Relaxed structures: GaAs/AlAs on Al0.8125Ga0.1875As(001)

Each layer is strained to the substrate's lattice, and an alloy is one quasirandom cell.

A superlattice of the two layers (Al6As12Ga6), relaxed in r2SCAN:
24
Lattice="4.0043 0 0 0 4.0043 0 0 0 33.9199" pbc="T T T"
Ga 0 0 0.7
As 2.002 0 2.112
Ga 2.002 2.002 3.523
As 0 2.002 4.934
Ga 0 0 6.345
As 2.002 0 7.755
Ga 2.002 2.002 9.166
As 0 2.002 10.576
Ga 0 0 11.986
As 2.002 0 13.395
Ga 2.002 2.002 14.806
As 0 2.002 16.223
Al 0 0 17.633
As 2.002 0 19.048
Al 2.002 2.002 20.463
As 0 2.002 21.879
Al 0 0 23.295
As 2.002 0 24.711
Al 2.002 2.002 26.127
As 0 2.002 27.543
Al 0 0 28.96
As 2.002 0 30.376
Al 2.002 2.002 31.792
As 0 2.002 33.202
